Relaxed crystal structures

Sr3PbO4 (Pm-3m), relaxed in r2SCAN:
{"group": "Pm-3m", "cell": {"a": 5.172}, "sites": [["Sr", "3c", 0, 0.5, 0.5], ["Pb", "1a", 0, 0, 0], ["O", "1b", 0.5, 0.5, 0.5], ["O", "3d", 0.5, 0, 0]]}

LiSc3O4 (Pm-3m), relaxed in r2SCAN:
{"group": "Pm-3m", "cell": {"a": 4.357}, "sites": [["Li", "1a", 0, 0, 0], ["Sc", "3c", 0, 0.5, 0.5], ["O", "1b", 0.5, 0.5, 0.5], ["O", "3d", 0.5, 0, 0]]}

Mg3ScO4 (Pm-3m), relaxed in r2SCAN:
{"group": "Pm-3m", "cell": {"a": 4.311}, "sites": [["Sc", "1a", 0, 0, 0], ["Mg", "3c", 0, 0.5, 0.5], ["O", "1b", 0.5, 0.5, 0.5], ["O", "3d", 0.5, 0, 0]]}

AgMg3O4 (Pm-3m), relaxed in r2SCAN:
{"group": "Pm-3m", "cell": {"a": 4.342}, "sites": [["Ag", "1a", 0, 0, 0], ["Mg", "3c", 0, 0.5, 0.5], ["O", "1b", 0.5, 0.5, 0.5], ["O", "3d", 0.5, 0, 0]]}

Sr3AgO4 (Pm-3m), relaxed in r2SCAN:
{"group": "Pm-3m", "cell": {"a": 5.046}, "sites": [["Ag", "1a", 0, 0, 0], ["Sr", "3c", 0, 0.5, 0.5], ["O", "1b", 0.5, 0.5, 0.5], ["O", "3d", 0.5, 0, 0]]}

Mg3TiO4 (Pm-3m), relaxed in r2SCAN:
{"group": "Pm-3m", "cell": {"a": 4.256}, "sites": [["Ti", "1a", 0, 0, 0], ["Mg", "3c", 0, 0.5, 0.5], ["O", "1b", 0.5, 0.5, 0.5], ["O", "3d", 0.5, 0, 0]]}
